Relaxed structures: Fm-3m BaF2(110) on Ia-3 Lu2O3(110)

6 cells of BaF2(110) on 2 of Lu2O3(110), with [1-1-1] along [001]; the film is strained by −4.0% and −4.0% in the plane and +3.8% along its normal. The learned potential PET-MAD placed the film on the substrate, for up to three pairs of terminations. DFT then relaxed up to 6 Å on each side of the interface, with the rest of the substrate held and the rest of the film rigid, and the same atoms of each slab alone.

The interface (54 Ba, 108 F, 80 Lu and 120 O atoms), relaxed in r2SCAN+rVV10:
362
Lattice="5.9118 8.3605 0 -11.8235 8.3605 0 0 0 50.4" pbc="T T F"
O 0.826 4.126 6.555
O -8.106 10.649 6.638
O 0.762 10.649 6.638
O -2.13 12.486 6.555
O -2.43 5.718 6.777
O -6.493 6.754 6.796
O 2.374 6.754 6.796
Lu -7.642 8.573 6.785
Lu 1.225 8.573 6.785
O -5.386 14.079 6.777
Lu 1.488 2.146 6.959
Lu -4.407 6.322 6.996
Lu 4.46 6.322 6.996
Lu -1.467 10.507 6.959
O -0.664 1.874 7.146
Lu -1.201 4.028 7.137
O -3.62 10.235 7.146
Lu -4.157 12.388 7.137
O -9.637 8.367 7.178
O -0.769 8.367 7.178
Lu -7.2 5.172 8.227
Lu 1.668 5.172 8.227
O -4.957 5.049 8.538
O -3.788 7.588 8.508
O 5.08 7.588 8.508
O -7.913 13.41 8.538
Lu -1.661 7.018 8.556
O -6.746 9.131 8.566
O 2.121 9.131 8.566
Lu -7.57 11.251 8.642
Lu 1.298 11.251 8.642
Lu -4.617 15.379 8.556
O 1.997 2.998 8.837
O -2.498 3.281 8.805
O -0.438 5.22 8.793
O -0.959 11.359 8.837
O -5.454 11.641 8.805
O -3.393 13.58 8.793
Lu -1.642 1.225 8.901
Lu -4.598 9.585 8.901
O -6.9 6.208 10.235
O 1.968 6.208 10.235
O -9.585 8.261 10.157
O -0.718 8.261 10.157
Lu -4.64 6.411 10.284
Lu 4.228 6.411 10.284
O -0.435 2.232 10.429
O -3.391 10.593 10.429
Lu -1.466 4.191 10.501
Lu -7.395 8.357 10.516
Lu 1.472 8.357 10.516
Lu -4.421 12.552 10.501
O -2.509 6.129 10.576
O -5.465 14.489 10.576
Lu -10.138 10.319 10.729
Lu -1.271 10.319 10.729
O -7.888 10.516 10.735
O 0.979 10.516 10.735
O -5.194 8.432 10.841
O 3.674 8.432 10.841
Lu -10.15 7.177 12.087
Lu -1.282 7.177 12.087
O -2.507 3.132 12.163
O -0.449 5.082 12.248
O -4.941 5.407 12.171
O -5.463 11.492 12.163
O -3.405 13.442 12.248
O -7.896 13.767 12.171
Lu -1.282 1.322 12.327
Lu -7.194 5.503 12.327
Lu 1.674 5.503 12.327
Lu -4.238 9.683 12.327
O 1.985 3.361 12.406
O -0.971 11.721 12.406
O -8.035 7.595 12.483
O 0.832 7.595 12.483
O -10.991 9.131 12.491
O -2.123 9.131 12.491
Lu -4.63 3.274 12.567
Lu -7.586 11.634 12.567
O -5.079 8.356 13.817
O 3.788 8.356 13.817
Lu -1.674 4.319 13.897
O -2.252 6.504 13.902
Lu -4.63 12.679 13.897
O -5.208 14.865 13.902
Lu 1.478 2.09 14.137
Lu -4.434 6.27 14.137
Lu 4.434 6.27 14.137
O -8.164 10.13 14.052
O 0.703 10.13 14.052
Lu -1.478 10.451 14.137
O -0.704 2.41 14.222
O -3.659 10.771 14.222
O -6.615 6.037 14.372
O 2.252 6.037 14.372
Lu -7.194 8.222 14.377
Lu 1.674 8.222 14.377
O -3.788 4.185 14.457
O -6.744 12.545 14.457
Lu -1.282 0.906 15.707
Lu -4.238 9.267 15.707
O 2.123 3.41 15.783
O -0.832 4.946 15.791
O -0.832 11.77 15.783
O -3.788 13.306 15.791
Lu -1.674 7.038 15.947
O -10.852 9.18 15.868
O -1.985 9.18 15.868
Lu -7.586 11.219 15.947
Lu 1.282 11.219 15.947
Lu -4.63 15.399 15.947
O -8.419 7.459 16.026
O 0.449 7.459 16.026
O -3.927 7.134 16.103
O 4.941 7.134 16.103
O -6.361 9.409 16.111
O 2.507 9.409 16.111
Lu -7.586 5.364 16.187
Lu 1.282 5.364 16.187
O -3.659 4.094 17.437
O -6.615 12.454 17.437
O -0.971 2.046 17.522
Lu 1.282 2.229 17.517
O -3.927 10.406 17.522
Lu -1.674 10.589 17.517
O -6.361 6.411 17.672
O 2.507 6.411 17.672
Lu -1.478 4.18 17.757
Lu -7.39 8.361 17.757
Lu 1.478 8.361 17.757
O -8.419 10.31 17.842
O 0.449 10.31 17.842
Lu -4.434 12.541 17.757
Lu -4.238 6.132 17.997
O -1.985 6.315 17.992
Lu -7.194 14.492 17.997
O -4.941 14.675 17.992
O 0.704 4.267 18.077
O -2.252 12.627 18.077
Lu -4.225 2.993 19.331
Lu -7.182 11.367 19.332
O -8.441 7.321 19.424
O 0.45 7.308 19.407
O -10.843 9.546 19.414
O -1.99 9.574 19.383
Lu -7.196 5.512 19.549
O -6.366 9.256 19.502
O 2.525 9.255 19.483
Lu -4.249 9.677 19.535
Lu -1.278 1.334 19.558
Lu 1.679 5.49 19.577
O -3.918 7.533 19.631
O 4.949 7.548 19.641
O -2.104 3.45 19.748
O -5.095 4.931 19.688
O -5.06 11.776 19.749
O -8.038 13.32 19.721
Lu -1.676 7.472 19.758
Lu -4.654 15.784 19.807
O -2.109 12.544 21.041
O 0.862 4.143 21.104
Lu 1.312 8.469 21.148
O 0.691 10.625 21.097
O -8.187 10.66 21.11
Lu -7.598 8.487 21.177
O -2.223 5.997 21.286
Lu -1.466 10.489 21.331
O -5.256 14.262 21.323
Lu -4.439 6.201 21.379
Lu 4.374 6.308 21.428
O -6.58 6.611 21.425
Lu -10.347 10.419 21.387
O 2.22 6.552 21.473
O -0.705 1.911 21.588
O -3.642 10.165 21.575
Lu -1.289 4.1 21.684
O -0.825 8.413 21.718
Lu -4.229 12.365 21.735
O -9.725 8.316 21.836
O -4.968 4.8 22.87
Lu 1.723 4.949 22.938
Lu -7.133 5.094 22.864
Lu -1.711 7.12 23.026
O -3.811 7.459 23.036
O 5.085 7.678 23.032
O -6.774 9.143 23.048
O 2.219 9.123 22.986
O -7.925 13.302 22.957
Lu -7.58 11.244 23.104
Lu -4.684 15.246 23.099
O -2.571 3.298 23.189
Lu -4.704 9.381 23.183
Lu 1.201 11.074 23.154
Lu -1.732 1.327 23.29
O -9.845 11.145 23.342
O -1.04 11.277 23.284
O -5.423 11.459 23.282
O -3.296 13.692 23.273
O -0.325 5.55 23.352
F 2.175 5.233 25.145
F -6.676 5.556 25.064
F -3.715 9.602 25.116
Ba -3.94 5.304 25.195
F -2.031 7.391 25.211
F -0.867 1.299 25.279
Ba 4.031 7.035 25.33
F -5.013 15.483 25.268
F 0.905 11.209 25.364
F -8.039 11.446 25.377
Ba -9.895 9.538 25.453
Ba -2.014 11.708 25.61
Ba 0.041 6.17 25.973
F 1.785 8.024 25.977
F -7.59 8.718 26.093
Ba -5.86 10.577 26.067
F -4.333 12.504 26.116
F -1.763 4.479 26.184
F -4.437 6.281 27.659
F 1.473 2.117 27.787
Ba -6.94 7.013 27.843
Ba 1.113 9.732 27.771
F -1.455 10.431 27.811
F -7.341 14.612 27.789
Ba -1.096 2.77 27.904
Ba -2.894 8.309 27.927
F -2.306 13.182 27.94
F -9.417 7.816 27.987
F 3.573 8.944 27.973
Ba -8.834 12.538 27.991
Ba -4.807 14.039 27.992
F -3.541 3.509 28.066
F 0.55 4.844 28.118
F -0.462 7.633 28.065
F -5.32 9.091 28.082
F -6.375 11.894 28.171
F -0.479 1.475 30.208
F -1.455 4.136 30.215
Ba -3.948 4.871 30.169
F 2.54 5.517 30.189
F -6.402 5.676 30.173
F -2.491 7.027 30.163
Ba 3.968 7.686 30.188
F -7.347 8.328 30.185
F 1.496 8.418 30.193
Ba -9.837 9.088 30.201
F -3.351 9.69 30.165
F 0.533 11.063 30.2
F -8.371 11.218 30.191
Ba -1.896 11.843 30.175
F -4.377 12.618 30.214
Ba 0.025 6.279 30.265
Ba -5.852 10.453 30.285
F -5.379 15.301 30.252
Ba -0.952 2.797 32.477
F -3.433 3.545 32.477
F 0.509 4.938 32.477
F -4.383 6.228 32.477
F 4.45 6.332 32.477
Ba -6.864 6.977 32.477
F -0.442 7.622 32.477
F -9.344 7.725 32.477
Ba -2.923 8.37 32.477
F 3.499 9.015 32.477
F -5.403 9.118 32.477
Ba 1.019 9.764 32.477
F -10.295 10.409 32.477
F -1.462 10.512 32.477
F -6.354 11.802 32.477
Ba -8.834 12.551 32.477
F -2.412 13.195 32.477
Ba -4.893 13.944 32.477
F -0.477 1.454 34.735
F -1.427 4.138 34.735
Ba -3.908 4.887 34.735
F 2.514 5.531 34.735
F -6.388 5.635 34.735
Ba 0.033 6.28 34.735
F -2.447 7.028 34.735
Ba 3.974 7.674 34.735
F -7.339 8.318 34.735
F 1.494 8.422 34.735
Ba -9.82 9.067 34.735
F -3.398 9.712 34.735
Ba -5.878 10.46 34.735
F 0.544 11.105 34.735
F -8.359 11.208 34.735
Ba -1.937 11.854 34.735
F -4.418 12.602 34.735
F -5.368 15.285 34.735
Ba -0.952 2.797 36.993
F -3.433 3.545 36.994
F 0.509 4.938 36.994
F -4.383 6.228 36.993
F 4.45 6.332 36.994
Ba -6.864 6.977 36.993
F -0.442 7.622 36.993
F -9.344 7.725 36.994
Ba -2.923 8.37 36.993
F 3.499 9.015 36.993
F -5.403 9.118 36.994
Ba 1.019 9.764 36.993
F -10.295 10.409 36.993
F -1.462 10.512 36.994
F -6.354 11.802 36.993
Ba -8.834 12.551 36.993
F -2.412 13.195 36.993
Ba -4.893 13.944 36.993
Ba -3.91 4.886 39.246
Ba 0.031 6.28 39.246
Ba 3.972 7.673 39.246
Ba -9.822 9.066 39.246
Ba -5.881 10.46 39.246
Ba -1.94 11.853 39.246
F -0.483 1.464 39.271
F -1.426 4.131 39.27
F 2.515 5.524 39.27
F -6.395 5.644 39.271
F -2.454 7.037 39.271
F -7.338 8.311 39.27
F 1.488 8.431 39.271
F -3.397 9.704 39.27
F 0.544 11.098 39.27
F -8.365 11.218 39.271
F -4.424 12.611 39.271
F -5.368 15.278 39.27
F -3.443 3.559 41.518
F 0.498 4.953 41.518
F -4.382 6.214 41.516
F 4.439 6.346 41.518
F -0.44 7.607 41.516
F -9.355 7.739 41.518
F 3.501 9.001 41.516
F -5.414 9.133 41.518
F -10.293 10.394 41.516
F -1.473 10.526 41.518
F -6.352 11.787 41.516
F -2.411 13.181 41.516
Ba -0.957 2.795 41.575
Ba -6.868 6.976 41.575
Ba -2.927 8.369 41.575
Ba 1.014 9.762 41.575
Ba -8.839 12.549 41.575
Ba -4.898 13.943 41.575
Ba -3.916 4.885 43.676
Ba 0.025 6.278 43.676
Ba 3.966 7.672 43.676
Ba -9.828 9.065 43.676
Ba -5.887 10.458 43.676
Ba -1.946 11.852 43.676
F -0.461 1.382 43.754
F -1.461 4.209 43.753
F -6.373 5.562 43.754
F 2.48 5.603 43.753
F -2.432 6.955 43.754
F 1.51 8.349 43.754
F -7.373 8.389 43.753
F -3.432 9.783 43.753
F -8.343 11.136 43.754
F 0.51 11.176 43.753
F -4.402 12.529 43.754
F -5.402 15.357 43.753

The strained slab of Fm-3m BaF2(110) alone (54 Ba and 108 F atoms), relaxed in r2SCAN+rVV10:
162
Lattice="5.9118 8.3605 0 -11.8235 8.3605 0 0 0 32" pbc="T T F"
F -0.45 1.389 6.985
F -1.45 4.218 6.981
F -6.363 5.568 6.987
F 2.491 5.612 6.981
F -2.421 6.964 6.99
F -7.361 8.398 6.982
F 1.522 8.355 6.986
F -3.419 9.789 6.985
F -8.33 11.142 6.984
F 0.523 11.184 6.981
F -4.389 12.535 6.986
F -5.39 15.363 6.979
Ba -3.906 4.894 7.061
Ba 0.034 6.288 7.06
Ba 3.977 7.68 7.058
Ba -9.818 9.072 7.058
Ba -5.875 10.465 7.059
Ba -1.934 11.858 7.061
Ba -0.951 2.803 9.16
F -3.437 3.566 9.22
F 0.504 4.961 9.219
F -4.378 6.221 9.222
F 4.445 6.353 9.218
Ba -6.865 6.983 9.162
F -0.434 7.616 9.221
F -9.351 7.746 9.219
Ba -2.922 8.376 9.168
F 3.509 9.008 9.22
F -5.41 9.14 9.221
Ba 1.021 9.77 9.16
F -10.287 10.402 9.219
F -1.464 10.533 9.22
F -6.347 11.794 9.219
Ba -8.834 12.557 9.158
F -2.405 13.188 9.221
Ba -4.893 13.949 9.16
F -0.477 1.47 11.468
F -1.421 4.137 11.469
Ba -3.906 4.891 11.492
F 2.521 5.531 11.469
F -6.389 5.65 11.469
Ba 0.037 6.286 11.492
F -2.447 7.043 11.47
Ba 3.977 7.679 11.492
F -7.333 8.318 11.469
F 1.494 8.436 11.467
Ba -9.819 9.073 11.491
F -3.392 9.711 11.469
Ba -5.878 10.467 11.492
F 0.551 11.104 11.47
F -8.36 11.224 11.468
Ba -1.935 11.86 11.492
F -4.419 12.616 11.467
F -5.361 15.285 11.469
Ba -0.948 2.802 13.744
F -3.428 3.55 13.745
F 0.513 4.944 13.745
F -4.379 6.234 13.744
F 4.454 6.337 13.745
Ba -6.86 6.983 13.744
F -0.438 7.628 13.744
F -9.34 7.731 13.745
Ba -2.918 8.376 13.744
F 3.503 9.021 13.744
F -5.399 9.124 13.745
Ba 1.023 9.77 13.744
F -10.291 10.414 13.744
F -1.458 10.518 13.745
F -6.349 11.808 13.744
Ba -8.83 12.556 13.744
F -2.408 13.201 13.744
Ba -4.889 13.95 13.744
F -0.473 1.46 16.003
F -1.423 4.144 16.002
Ba -3.904 4.893 16.003
F 2.518 5.537 16.002
F -6.384 5.641 16.003
Ba 0.037 6.286 16.003
F -2.443 7.034 16.003
Ba 3.978 7.679 16.003
F -7.335 8.324 16.002
F 1.498 8.427 16.003
Ba -9.816 9.073 16.003
F -3.394 9.718 16.002
Ba -5.874 10.466 16.003
F 0.548 11.111 16.002
F -8.355 11.214 16.003
Ba -1.933 11.86 16.003
F -4.414 12.608 16.003
F -5.364 15.291 16.002
Ba -0.948 2.802 18.261
F -3.428 3.55 18.261
F 0.513 4.944 18.261
F -4.379 6.234 18.261
F 4.454 6.337 18.261
Ba -6.86 6.983 18.261
F -0.438 7.628 18.261
F -9.34 7.731 18.261
Ba -2.918 8.376 18.261
F 3.503 9.021 18.261
F -5.399 9.124 18.261
Ba 1.023 9.77 18.261
F -10.291 10.414 18.261
F -1.458 10.518 18.261
F -6.349 11.808 18.261
Ba -8.83 12.556 18.261
F -2.408 13.201 18.261
Ba -4.889 13.95 18.261
F -0.479 1.47 20.538
F -1.422 4.136 20.538
Ba -3.906 4.892 20.513
F 2.519 5.53 20.538
F -6.391 5.65 20.538
Ba 0.035 6.285 20.513
F -2.45 7.043 20.538
Ba 3.976 7.679 20.513
F -7.334 8.317 20.538
F 1.492 8.437 20.538
Ba -9.818 9.072 20.513
F -3.393 9.71 20.538
Ba -5.877 10.466 20.513
F 0.548 11.104 20.538
F -8.361 11.223 20.538
Ba -1.935 11.859 20.513
F -4.42 12.617 20.538
F -5.363 15.284 20.538
Ba -0.952 2.801 22.843
F -3.439 3.565 22.785
F 0.502 4.958 22.785
F -4.378 6.22 22.784
F 4.443 6.352 22.785
Ba -6.864 6.981 22.843
F -0.436 7.613 22.784
F -9.351 7.745 22.785
Ba -2.923 8.375 22.843
F 3.505 9.006 22.784
F -5.41 9.139 22.785
Ba 1.018 9.768 22.843
F -10.289 10.4 22.784
F -1.469 10.532 22.785
F -6.348 11.793 22.784
Ba -8.835 12.555 22.843
F -2.407 13.187 22.784
Ba -4.894 13.949 22.843
Ba -3.912 4.891 24.944
Ba 0.029 6.284 24.944
Ba 3.97 7.677 24.944
Ba -9.824 9.071 24.944
Ba -5.883 10.464 24.944
Ba -1.941 11.858 24.944
F -0.457 1.387 25.021
F -1.457 4.215 25.02
F -6.369 5.568 25.021
F 2.484 5.608 25.02
F -2.428 6.961 25.021
F -7.369 8.395 25.02
F 1.514 8.355 25.021
F -3.428 9.789 25.02
F -8.339 11.142 25.021
F 0.514 11.182 25.02
F -4.398 12.535 25.021
F -5.398 15.362 25.02

The interface (54 Ba, 108 F, 80 Lu and 120 O atoms), relaxed in r2SCAN+rVV10:
362
Lattice="5.9118 8.3605 0 -11.8235 8.3605 0 0 0 50.4" pbc="T T F"
O -3.636 7.742 6.699
O 5.231 7.742 6.699
O -6.857 9.109 6.698
O 2.011 9.109 6.698
Lu 1.667 4.94 6.771
O -5.064 4.956 6.776
O -8.02 13.316 6.776
Lu -1.288 13.3 6.771
O -0.438 5.33 6.866
O -3.394 13.69 6.866
O 1.951 2.932 7.04
Lu -1.708 7.018 6.983
Lu -7.609 11.172 6.963
Lu 1.258 11.172 6.963
O -1.005 11.293 7.04
Lu -4.664 15.379 6.983
O -2.59 3.157 7.091
Lu -4.771 9.493 7.143
Lu 4.097 9.493 7.143
O -5.546 11.518 7.091
Lu -4.627 6.384 8.277
Lu 4.241 6.384 8.277
O -9.61 8.266 8.308
O -0.742 8.266 8.308
O -6.918 6.172 8.438
O 1.949 6.173 8.438
Lu -1.437 4.136 8.528
Lu -4.393 12.496 8.528
O -0.464 2.188 8.593
Lu -7.423 8.334 8.611
Lu 1.444 8.334 8.611
O -3.42 10.548 8.593
O -2.495 6.112 8.706
O -5.451 14.472 8.706
Lu -10.188 10.306 8.909
Lu -1.321 10.306 8.909
O -5.255 8.445 8.968
O 3.612 8.445 8.968
O -7.92 10.463 8.953
O 0.948 10.463 8.953
O -2.499 3.146 10.319
O -4.913 5.439 10.291
Lu -1.287 7.152 10.27
O -5.455 11.506 10.319
O -7.869 13.799 10.291
Lu -4.243 15.513 10.27
O -0.446 5.077 10.412
O -3.402 13.438 10.412
Lu -1.303 1.327 10.482
Lu -7.19 5.506 10.503
Lu 1.678 5.506 10.503
Lu -4.259 9.687 10.482
O 1.973 3.367 10.571
O -0.983 11.727 10.571
Lu -4.619 3.291 10.719
O -8.06 7.6 10.654
O 0.807 7.6 10.654
O -11.003 9.106 10.668
O -2.136 9.106 10.668
Lu -7.575 11.652 10.719
O -5.079 8.356 11.993
O 3.788 8.356 11.993
Lu -1.674 4.319 12.072
O -2.252 6.504 12.078
Lu -4.63 12.679 12.072
O -5.208 14.865 12.078
O -8.164 10.13 12.228
O 0.703 10.13 12.228
Lu 1.478 2.09 12.312
Lu -4.434 6.27 12.312
Lu 4.434 6.27 12.312
Lu -1.478 10.451 12.312
O -0.704 2.41 12.398
O -3.659 10.771 12.398
O -6.615 6.037 12.547
O 2.252 6.037 12.547
O -3.788 4.185 12.632
Lu -7.194 8.222 12.553
Lu 1.674 8.222 12.553
O -6.744 12.545 12.632
Lu -1.282 0.906 13.883
Lu -4.238 9.267 13.883
O 2.123 3.41 13.959
O -0.832 4.946 13.967
O -10.852 9.18 14.044
O -1.985 9.18 14.044
O -0.832 11.77 13.959
O -3.788 13.306 13.967
Lu -1.674 7.038 14.123
Lu -7.586 11.219 14.123
Lu 1.282 11.219 14.123
Lu -4.63 15.399 14.123
O -8.419 7.459 14.202
O 0.449 7.459 14.202
O -3.927 7.134 14.279
O 4.941 7.134 14.279
O -6.361 9.409 14.287
O 2.507 9.409 14.287
Lu -7.586 5.364 14.363
Lu 1.282 5.364 14.363
O -3.659 4.094 15.613
O -6.615 12.454 15.613
O -0.971 2.046 15.698
Lu 1.282 2.229 15.693
O -3.927 10.406 15.698
Lu -1.674 10.589 15.693
O -6.361 6.411 15.848
O 2.507 6.411 15.848
Lu -1.478 4.18 15.933
Lu -7.39 8.361 15.933
Lu 1.478 8.361 15.933
Lu -4.434 12.541 15.933
O -8.419 10.31 16.018
O 0.449 10.31 16.018
Lu -4.238 6.132 16.173
O -1.985 6.315 16.168
Lu -7.194 14.492 16.173
O -4.941 14.675 16.168
O 0.704 4.267 16.253
O -2.252 12.627 16.253
Lu -4.238 2.997 17.503
Lu -7.194 11.357 17.503
O -8.419 7.312 17.579
O 0.449 7.312 17.579
O -10.852 9.587 17.587
O -1.985 9.587 17.587
Lu -1.282 1.322 17.743
Lu -7.194 5.503 17.743
Lu 1.674 5.503 17.743
O -6.361 9.262 17.664
O 2.507 9.262 17.664
Lu -4.238 9.683 17.743
O -3.927 7.541 17.822
O 4.941 7.541 17.822
O -2.123 3.414 17.899
O -5.079 4.951 17.907
O -5.079 11.775 17.899
O -8.035 13.311 17.907
Lu -10.542 7.454 17.983
Lu -1.674 7.454 17.983
O 0.801 4.166 19.207
O -2.135 12.537 19.228
Lu -7.588 8.503 19.313
Lu 1.275 8.512 19.276
O -8.166 10.671 19.292
O 0.706 10.681 19.301
Lu 1.466 2.074 19.512
O -2.262 5.943 19.47
Lu -4.444 6.279 19.532
Lu -1.477 10.455 19.548
O -5.224 14.299 19.484
Lu 4.423 6.301 19.557
O -6.62 6.601 19.614
O 2.243 6.593 19.615
O -0.715 1.852 19.834
Lu -1.282 4.028 19.812
O -3.656 10.2 19.816
Lu -4.229 12.364 19.818
O -9.715 8.346 19.891
O -0.835 8.361 19.878
Lu -7.184 5.124 21.117
Lu 1.698 5.076 21.081
O 2.159 9.131 21.118
O -4.939 4.995 21.22
O -3.834 7.577 21.199
O -6.733 9.152 21.207
O -7.887 13.372 21.234
O 5.058 7.614 21.28
Lu -7.512 11.261 21.306
O 2.014 2.952 21.417
Lu -1.742 7.044 21.373
Lu 1.336 11.219 21.36
Lu -4.661 15.315 21.385
O -0.445 5.263 21.534
O -0.89 11.366 21.467
O -5.395 11.598 21.53
O -3.394 13.546 21.535
O -2.445 3.3 21.573
Lu -1.68 1.22 21.778
Lu -4.568 9.529 21.759
O 2.03 6.159 22.84
O -0.87 8.365 22.826
O -6.912 6.319 22.874
Lu -4.68 6.377 22.864
Lu 4.141 6.497 22.924
Lu 1.345 8.158 22.897
O -9.685 8.281 22.873
Lu -7.352 8.405 23.101
O -3.237 10.601 23.066
O -5.58 14.223 23.141
Lu -1.428 4.332 23.188
O -2.577 6.091 23.211
Lu -10.066 10.277 23.158
Lu -4.285 12.464 23.205
O -0.341 2.363 23.303
O 1.018 10.344 23.306
Lu -1.145 10.363 23.273
O -7.945 10.602 23.313
O 3.414 8.459 23.432
O -5.273 8.357 23.551
F -4.861 5.003 24.538
F -3.13 13.524 24.76
F -0.292 5.097 25.002
F -5.259 11.665 25.043
Ba -4.785 15.534 25.02
F -2.477 3.676 25.142
F 0.756 7.781 25.126
F -7.41 14.499 25.139
Ba -1.942 7.604 25.203
F -8.095 8.229 25.255
F -1.053 10.322 25.416
F -9.809 10.37 25.375
Ba -7.662 12.002 25.426
Ba 2.229 9.785 25.507
Ba -6.691 6.152 25.655
F 4.772 8.745 25.875
Ba -0.285 2.668 25.989
F -4.229 7.122 26.463
Ba -4.923 9.736 27.263
Ba -3.317 4.829 27.604
F 3.246 5.026 27.619
Ba 0.864 6.067 27.583
F -2.502 9.155 27.633
F -4.56 15.012 27.635
F -1.546 6.685 27.665
F 2.316 8.171 27.741
F -7.35 10.779 27.668
F 1.366 10.883 27.735
F -6.684 7.842 27.756
Ba -1.246 11.311 27.839
F -5.851 5.126 27.867
Ba 4.695 7.246 27.87
Ba -8.99 8.81 27.882
F -3.683 11.915 27.913
F 0.364 1.107 27.979
F -0.787 4.039 28.01
F -4.627 8.777 29.84
F 1.327 4.651 29.923
F 0.37 7.279 29.909
Ba -4.124 13.497 29.933
F -2.706 3.256 29.982
F -3.643 5.881 29.976
Ba -6.116 6.641 30.03
F -8.621 7.378 29.999
Ba -2.159 7.982 29.977
F 4.269 8.674 30.016
Ba 1.802 9.465 30.008
F -9.513 10.101 30.042
F -0.699 10.116 30.036
Ba -8.022 12.182 30
F -1.644 12.813 30.035
F -6.595 14.327 30.037
Ba -0.21 2.527 30.086
F -5.617 11.432 30.084
F 0.293 1.108 32.267
F -0.658 3.792 32.267
Ba -3.138 4.541 32.267
F 3.284 5.185 32.267
F -5.619 5.289 32.267
Ba 0.803 5.934 32.267
F -1.678 6.682 32.267
Ba 4.744 7.327 32.267
F -6.569 7.972 32.267
F 2.263 8.075 32.267
Ba -9.05 8.721 32.267
F -2.628 9.366 32.267
Ba -5.109 10.114 32.267
F 1.313 10.759 32.267
F -7.59 10.862 32.267
Ba -1.168 11.508 32.267
F -3.648 12.256 32.267
F -4.599 14.939 32.267
Ba -0.182 2.45 34.525
F -2.663 3.198 34.525
F 1.278 4.592 34.525
F -3.614 5.882 34.525
Ba -6.094 6.631 34.525
F 0.328 7.275 34.525
F -8.575 7.379 34.525
Ba -2.153 8.024 34.525
F 4.269 8.669 34.525
F -4.634 8.772 34.525
Ba 1.788 9.418 34.525
F -9.525 10.062 34.525
F -0.692 10.165 34.525
F -5.584 11.456 34.525
Ba -8.065 12.204 34.525
F -1.643 12.849 34.525
Ba -4.124 13.598 34.525
F -6.604 14.346 34.525
F 0.293 1.108 36.784
F -0.658 3.792 36.783
Ba -3.138 4.541 36.783
F 3.284 5.185 36.783
F -5.619 5.289 36.784
Ba 0.803 5.934 36.783
F -1.678 6.682 36.784
Ba 4.744 7.327 36.783
F -6.569 7.972 36.783
F 2.263 8.075 36.784
Ba -9.05 8.721 36.783
F -2.628 9.366 36.783
Ba -5.109 10.114 36.783
F 1.313 10.759 36.783
F -7.59 10.862 36.784
Ba -1.168 11.508 36.783
F -3.648 12.256 36.784
F -4.599 14.939 36.783
Ba -0.185 2.45 39.036
Ba -6.097 6.63 39.036
Ba -2.155 8.024 39.036
Ba 1.786 9.417 39.036
Ba -8.067 12.204 39.036
Ba -4.126 13.597 39.036
F -2.669 3.208 39.061
F 1.272 4.601 39.061
F -3.613 5.875 39.06
F 0.328 7.268 39.06
F -8.581 7.388 39.061
F 4.27 8.662 39.06
F -4.64 8.781 39.061
F -9.524 10.055 39.06
F -0.699 10.175 39.061
F -5.583 11.448 39.06
F -1.642 12.842 39.06
F -6.611 14.355 39.061
F 0.282 1.123 41.308
F -0.656 3.777 41.306
F 3.285 5.171 41.306
F -5.63 5.303 41.308
F -1.688 6.697 41.308
F -6.568 7.958 41.306
F 2.253 8.09 41.308
F -2.627 9.351 41.306
F 1.314 10.745 41.306
F -7.6 10.877 41.308
F -3.659 12.27 41.308
F -4.597 14.925 41.306
Ba -3.143 4.539 41.365
Ba 0.798 5.933 41.365
Ba 4.739 7.326 41.365
Ba -9.055 8.72 41.365
Ba -5.114 10.113 41.365
Ba -1.172 11.506 41.365
Ba -0.191 2.448 43.466
F -2.647 3.126 43.543
F 1.294 4.519 43.543
F -3.648 5.953 43.543
Ba -6.103 6.629 43.466
F -8.559 7.306 43.543
F 0.294 7.347 43.543
Ba -2.161 8.022 43.466
F -4.618 8.699 43.543
F 4.235 8.74 43.543
Ba 1.78 9.415 43.466
F -9.559 10.133 43.543
F -0.677 10.093 43.543
F -5.618 11.527 43.543
Ba -8.073 12.202 43.466
F -1.677 12.92 43.543
Ba -4.132 13.596 43.466
F -6.589 14.273 43.543
